Relaxed surfaces of MgHgTe2 (I-42d)

Miller indices refer to the conventional cell with roughly a = 6.5 Å, c = 12.9 Å. A slab's termination, or an adsorbate's site, needn't be the most stable one. Unless it was free, the lattice is the bulk crystal's, which may come from another functional.

A (110) slab (4 Hg, 4 Mg and 8 Te atoms), relaxed in r2SCAN+rVV10:
16
Lattice="7.9579 0 0 -2.7079 7.483 0 0 0 21.2391" pbc="T T F"
Te 0.046 2.773 6.892
Te 2.583 6.52 6.97
Hg 7.66 0.174 7.849
Mg 2.358 3.933 7.839
Hg -1.207 3.656 9.2
Mg 1.387 7.421 9.285
Te 4.081 2.716 9.58
Te -1.239 6.487 9.646
Te 2.74 6.487 11.593
Te 0.102 2.716 11.659
Hg 2.772 3.656 12.039
Mg -2.592 7.421 11.955
Hg 3.681 0.174 13.391
Mg 6.336 3.933 13.4
Te 4.025 2.773 14.347
Te -1.396 6.52 14.269

A (110) slab with CO added as an adsorbate (1 C, 4 Hg, 4 Mg, 1 O and 8 Te atoms), relaxed in r2SCAN+rVV10 with the first 8 atoms held:
18
Lattice="7.9579 0 0 -2.7079 7.483 0 0 0 21.2391" pbc="T T F"
Te 0.046 2.773 5.642
Te 2.583 6.52 5.72
Hg 7.66 0.174 6.599
Mg 2.358 3.933 6.589
Hg -1.207 3.656 7.95
Mg 1.387 7.421 8.035
Te 4.081 2.716 8.33
Te -1.239 6.487 8.396
Te 0.106 2.738 10.404
Te 2.747 6.515 10.359
Mg -2.576 7.435 10.697
Hg 2.783 3.674 10.771
Hg 3.716 0.237 12.162
Mg 6.497 3.909 12.346
Te -1.373 6.588 13.03
Te 4.043 2.843 13.099
C -0.196 3.094 14.107
O 0.41 2.705 14.969
